Relaxed structures: Fm-3m BaF2(110) on Pbca PdSe2(001)

4 cells of BaF2(110) on 3 of PdSe2(001), with [001] along [010]; the film is strained by −0.5% and −4.1% in the plane and +2.3% along its normal. The learned potential PET-MAD placed the film on the substrate, for up to three pairs of terminations. DFT then relaxed up to 6 Å on each side of the interface, with the rest of the substrate held and the rest of the film rigid, and the same atoms of each slab alone.

The interface (36 Ba, 72 F, 36 Pd and 72 Se atoms), relaxed in r2SCAN+rVV10:
216
Lattice="0 5.9009 0 -17.3303 0 0 0 0 56" pbc="T T F"
Se -13.802 2.279 7.281
Se -8.025 2.279 7.281
Se -2.249 2.279 7.281
Se -12.186 5.23 7.282
Se -6.409 5.23 7.282
Se -0.633 5.23 7.282
Pd -14.415 0.036 8.067
Pd -8.638 0.036 8.067
Pd -2.861 0.036 8.067
Pd -11.576 2.988 8.071
Pd -5.799 2.988 8.071
Pd -0.022 2.988 8.071
Se -16.687 0.716 8.726
Se -10.91 0.716 8.726
Se -5.134 0.716 8.726
Se -15.078 3.667 8.727
Se -9.301 3.667 8.727
Se -3.524 3.667 8.727
Se -13.8 0.692 11.093
Se -8.023 0.692 11.093
Se -2.246 0.692 11.093
Se -12.196 3.641 11.094
Se -6.419 3.641 11.094
Se -0.642 3.641 11.094
Pd -11.553 0 11.798
Pd -5.777 0 11.798
Pd 0 0 11.798
Pd -14.442 2.95 11.798
Pd -8.665 2.95 11.798
Pd -2.888 2.95 11.798
Se -16.684 2.25 12.519
Se -10.907 2.25 12.519
Se -5.131 2.25 12.519
Se -15.088 5.2 12.519
Se -9.311 5.2 12.519
Se -3.534 5.2 12.519
Se -13.796 2.25 14.948
Se -8.019 2.25 14.948
Se -2.242 2.25 14.948
Se -12.2 5.2 14.948
Se -6.423 5.2 14.948
Se -0.646 5.2 14.948
Pd -14.442 0 15.67
Pd -8.665 0 15.67
Pd -2.888 0 15.67
Pd -11.553 2.95 15.67
Pd -5.777 2.95 15.67
Pd 0 2.95 15.67
Se -16.684 0.701 16.392
Se -10.907 0.701 16.392
Se -5.131 0.701 16.392
Se -15.088 3.651 16.392
Se -9.311 3.651 16.392
Se -3.534 3.651 16.392
Se -13.796 0.701 18.821
Se -8.019 0.701 18.821
Se -2.242 0.701 18.821
Se -12.2 3.651 18.821
Se -6.423 3.651 18.821
Se -0.646 3.651 18.821
Pd -11.553 0 19.542
Pd -5.777 0 19.542
Pd 0 0 19.542
Pd -14.442 2.95 19.542
Pd -8.665 2.95 19.542
Pd -2.888 2.95 19.542
Se -16.684 2.25 20.264
Se -10.907 2.25 20.264
Se -5.131 2.25 20.264
Se -15.088 5.2 20.264
Se -9.311 5.2 20.264
Se -3.534 5.2 20.264
Se -13.796 2.25 22.693
Se -8.019 2.25 22.693
Se -2.242 2.25 22.693
Se -12.2 5.2 22.693
Se -6.423 5.2 22.693
Se -0.646 5.2 22.693
Pd -14.442 0 23.415
Pd -8.665 0 23.415
Pd -2.888 0 23.415
Pd -11.553 2.95 23.415
Pd -5.777 2.95 23.415
Pd 0 2.95 23.415
Se -16.687 0.7 24.134
Se -10.909 0.701 24.129
Se -5.129 0.701 24.131
Se -15.088 3.651 24.132
Se -9.311 3.651 24.131
Se -3.534 3.652 24.133
Se -7.99 0.733 26.5
Se -12.211 3.683 26.521
Se -6.381 3.706 26.524
Se -0.719 3.696 26.528
Se -13.794 0.721 26.553
Se -2.309 0.738 26.602
Pd -8.649 3.009 27.139
Pd -11.516 0.015 27.189
Pd -0.022 0.03 27.172
Pd -14.473 2.988 27.181
Pd -5.758 0.051 27.267
Pd -2.946 3.014 27.302
Se -16.708 2.262 27.88
Se -10.851 2.252 27.862
Se -5.178 2.292 28.034
Se -15.132 5.223 27.952
Se -9.271 5.239 27.965
Se -3.557 5.261 28.116
F -9.178 1.585 30.914
F -4.79 1.565 30.915
F -4.809 4.424 30.851
F -0.464 4.447 30.942
F -13.487 1.596 30.998
F -0.459 1.586 31.002
Ba -7.006 3.008 30.957
Ba -2.604 2.998 30.975
F -9.169 4.431 30.973
F -13.483 4.46 31.02
Ba -15.627 3.03 31.072
Ba -11.353 3.037 31.096
Ba -4.81 0.05 33.043
Ba -13.485 0.082 33.128
Ba -9.136 0.078 33.082
Ba -0.489 0.059 33.093
F -6.969 1.577 33.102
F -2.657 1.565 33.127
F -2.655 4.443 33.111
F -6.974 4.453 33.101
F -15.653 1.571 33.185
F -11.304 1.572 33.191
F -15.649 4.478 33.189
F -11.307 4.498 33.206
F -4.817 1.505 35.341
F -4.813 4.519 35.348
F -13.476 1.535 35.388
F -9.131 1.524 35.364
F -0.492 1.518 35.368
Ba -15.653 3.02 35.398
Ba -11.303 3.025 35.401
Ba -6.97 3.018 35.363
Ba -2.656 3.012 35.369
F -13.48 4.514 35.384
F -9.126 4.522 35.361
F -0.497 4.511 35.372
Ba -13.478 0.069 37.6
Ba -9.146 0.069 37.6
Ba -4.813 0.069 37.6
Ba -0.48 0.069 37.6
F -15.644 1.564 37.6
F -11.312 1.564 37.6
F -6.979 1.564 37.6
F -2.647 1.564 37.6
F -15.644 4.474 37.6
F -11.312 4.474 37.6
F -6.979 4.474 37.6
F -2.647 4.474 37.6
F -13.478 1.524 39.826
F -9.146 1.524 39.826
F -4.813 1.524 39.826
F -0.48 1.524 39.826
Ba -15.645 3.019 39.825
Ba -11.312 3.019 39.825
Ba -6.979 3.019 39.825
Ba -2.647 3.019 39.825
F -13.478 4.514 39.825
F -9.145 4.514 39.825
F -4.813 4.514 39.825
F -0.48 4.514 39.825
Ba -13.478 0.069 42.051
Ba -9.146 0.069 42.051
Ba -4.813 0.069 42.051
Ba -0.48 0.069 42.051
F -15.644 1.564 42.051
F -11.312 1.564 42.051
F -6.979 1.564 42.051
F -2.647 1.564 42.051
F -15.644 4.474 42.051
F -11.312 4.474 42.051
F -6.979 4.474 42.051
F -2.647 4.474 42.051
F -13.478 1.52 44.295
F -9.145 1.52 44.295
F -4.812 1.52 44.295
F -0.48 1.52 44.295
Ba -15.646 3.019 44.271
Ba -11.314 3.019 44.271
Ba -6.981 3.019 44.271
Ba -2.649 3.019 44.271
F -13.479 4.517 44.294
F -9.147 4.517 44.294
F -4.814 4.517 44.294
F -0.481 4.517 44.294
F -15.647 1.575 46.515
F -11.314 1.575 46.515
F -6.982 1.575 46.515
F -2.649 1.575 46.515
F -15.646 4.463 46.514
F -11.313 4.463 46.514
F -6.98 4.463 46.514
F -2.648 4.463 46.514
Ba -13.481 0.069 46.57
Ba -9.149 0.069 46.57
Ba -4.816 0.069 46.57
Ba -0.484 0.069 46.57
Ba -15.647 3.018 48.63
Ba -11.314 3.018 48.63
Ba -6.981 3.018 48.63
Ba -2.649 3.018 48.63
F -13.479 1.608 48.704
F -9.146 1.608 48.704
F -4.814 1.608 48.704
F -0.481 1.608 48.704
F -13.479 4.423 48.693
F -9.147 4.423 48.693
F -4.814 4.423 48.693
F -0.482 4.423 48.693

The strained slab of Fm-3m BaF2(110) alone (36 Ba and 72 F atoms), relaxed in r2SCAN+rVV10:
108
Lattice="0 5.9009 0 -17.3303 0 0 0 0 32" pbc="T T F"
F -13.479 1.603 7.135
F -9.146 1.603 7.135
F -4.814 1.603 7.135
F -0.481 1.603 7.135
F -13.479 4.439 7.139
F -9.146 4.439 7.139
F -4.814 4.439 7.139
F -0.481 4.439 7.139
Ba -15.646 3.022 7.19
Ba -11.313 3.022 7.19
Ba -6.981 3.022 7.19
Ba -2.648 3.022 7.19
Ba -13.48 0.072 9.261
Ba -9.147 0.072 9.261
Ba -4.814 0.072 9.261
Ba -0.482 0.072 9.261
F -15.645 1.58 9.313
F -11.313 1.58 9.313
F -6.98 1.58 9.313
F -2.647 1.58 9.313
F -15.645 4.465 9.313
F -11.313 4.465 9.313
F -6.98 4.465 9.313
F -2.647 4.465 9.313
F -13.478 1.525 11.535
F -9.146 1.525 11.535
F -4.813 1.525 11.535
F -0.48 1.525 11.535
F -13.478 4.52 11.536
F -9.146 4.52 11.536
F -4.813 4.52 11.536
F -0.481 4.52 11.536
Ba -15.645 3.023 11.556
Ba -11.313 3.023 11.556
Ba -6.98 3.023 11.556
Ba -2.647 3.023 11.556
Ba -13.478 0.072 13.774
Ba -9.145 0.072 13.774
Ba -4.813 0.072 13.774
Ba -0.48 0.072 13.774
F -15.644 1.567 13.774
F -11.311 1.567 13.774
F -6.979 1.567 13.774
F -2.646 1.567 13.774
F -15.644 4.478 13.774
F -11.311 4.478 13.774
F -6.979 4.478 13.774
F -2.646 4.478 13.774
F -13.477 1.527 16
F -9.145 1.527 16
F -4.812 1.527 16
F -0.48 1.527 16
Ba -15.644 3.022 16
Ba -11.311 3.022 16
Ba -6.979 3.022 16
Ba -2.646 3.022 16
F -13.477 4.518 16
F -9.145 4.518 16
F -4.812 4.518 16
F -0.48 4.518 16
Ba -13.478 0.072 18.225
Ba -9.145 0.072 18.225
Ba -4.813 0.072 18.225
Ba -0.48 0.072 18.225
F -15.644 1.567 18.225
F -11.311 1.567 18.225
F -6.979 1.567 18.225
F -2.646 1.567 18.225
F -15.644 4.478 18.225
F -11.311 4.478 18.225
F -6.979 4.478 18.225
F -2.646 4.478 18.225
Ba -15.646 3.022 20.445
Ba -11.313 3.022 20.445
Ba -6.981 3.022 20.445
Ba -2.648 3.022 20.445
F -13.477 1.524 20.469
F -9.145 1.524 20.469
F -4.812 1.524 20.469
F -0.479 1.524 20.469
F -13.479 4.521 20.468
F -9.146 4.521 20.468
F -4.814 4.521 20.468
F -0.481 4.521 20.468
Ba -13.481 0.072 22.744
Ba -9.149 0.072 22.744
Ba -4.816 0.072 22.744
Ba -0.483 0.072 22.744
F -15.646 1.578 22.689
F -11.314 1.578 22.689
F -6.981 1.578 22.689
F -2.649 1.578 22.689
F -15.645 4.467 22.688
F -11.312 4.467 22.688
F -6.98 4.467 22.688
F -2.647 4.467 22.688
Ba -15.646 3.021 24.804
Ba -11.314 3.021 24.804
Ba -6.981 3.021 24.804
Ba -2.648 3.021 24.804
F -13.478 1.611 24.878
F -9.146 1.611 24.878
F -4.813 1.611 24.878
F -0.48 1.611 24.878
F -13.479 4.427 24.867
F -9.146 4.427 24.867
F -4.814 4.427 24.867
F -0.481 4.427 24.867
